Relaxed surfaces of PbSb2O6 (P-31m)

Miller indices refer to the conventional cell with roughly a = 5.3 Å, c = 5.3 Å. A slab's termination, or an adsorbate's site, needn't be the most stable one. Unless it was free, the lattice is the bulk crystal's, which may come from another functional.

A (11-20) slab (24 O, 4 Pb and 8 Sb atoms), relaxed in r2SCAN+rVV10:
36
Lattice="5.3378 0 0 0 9.1462 0 0 0 24.3425" pbc="T T F"
O 1.998 2.887 7.097
O 1.998 6.259 7.097
O 1.455 0 7.638
Pb 0.672 4.573 7.904
Sb 2.573 1.519 8.222
Sb 2.573 7.627 8.222
O 3.863 0 8.408
O 3.907 2.629 9.249
O 3.907 6.517 9.249
O 1.596 1.719 9.909
O 1.596 7.427 9.909
O 1.797 4.573 10.026
Pb 5.286 0 10.736
Sb 2.806 3.029 10.84
Sb 2.806 6.117 10.84
O 3.875 4.573 11.53
O 3.756 1.658 11.928
O 3.756 7.488 11.928
O 1.582 2.915 12.415
O 1.582 6.231 12.415
O 1.463 0 12.812
Sb 2.531 1.544 13.503
Sb 2.531 7.602 13.503
Pb 0.052 4.573 13.606
O 3.54 0 14.316
O 3.742 2.854 14.433
O 3.742 6.292 14.433
O 1.431 1.944 15.093
O 1.431 7.202 15.093
O 1.475 4.573 15.935
Sb 2.765 3.054 16.121
Sb 2.765 6.092 16.121
Pb 4.666 0 16.438
O 3.883 4.573 16.704
O 3.34 1.686 17.246
O 3.34 7.46 17.246

A (11-20) slab (36 O, 6 Pb and 12 Sb atoms), relaxed in r2SCAN+rVV10 with the first 22 atoms held:
54
Lattice="5.3378 0 0 0 9.1462 0 0 0 29.623" pbc="T T F"
O 3.763 1.733 11.852
O 3.763 7.413 11.852
O 1.574 2.84 12.491
O 1.574 6.307 12.491
O 1.574 0 12.853
Sb 2.669 1.524 13.491
Pb 0 4.573 13.491
Sb 2.669 7.622 13.491
O 3.763 0 14.13
O 3.763 2.84 14.492
O 3.763 6.307 14.492
O 1.574 1.733 15.131
O 1.574 7.413 15.131
O 1.574 4.573 15.493
Pb 0 0 16.132
Sb 2.669 3.049 16.132
Sb 2.669 6.097 16.132
O 3.763 4.573 16.77
O 3.763 1.733 17.132
O 3.763 7.413 17.132
O 1.574 2.84 17.771
O 1.574 6.307 17.771
O 1.788 2.876 7.104
O 1.788 6.27 7.104
O 1.313 0 7.639
Pb 0.476 4.573 7.932
Sb 2.429 1.523 8.212
Sb 2.429 7.623 8.212
O 3.713 0 8.448
O 3.743 2.685 9.193
O 3.743 6.462 9.193
O 1.48 1.716 9.923
O 1.48 7.43 9.923
O 1.596 4.573 10.094
Pb 5.251 0 10.799
Sb 2.682 3.036 10.825
Sb 2.682 6.11 10.825
O 3.761 4.573 11.462
O 1.577 0 18.161
Sb 2.656 1.537 18.798
Pb 0.087 4.573 18.824
Sb 2.656 7.609 18.798
O 3.742 0 19.529
O 3.858 2.857 19.7
O 3.858 6.289 19.7
O 1.594 1.888 20.43
O 1.594 7.258 20.43
O 1.625 4.573 21.175
Sb 2.908 3.05 21.411
Sb 2.908 6.096 21.411
Pb 4.861 0 21.691
O 4.025 4.573 21.984
O 3.55 1.697 22.519
O 3.55 7.449 22.519
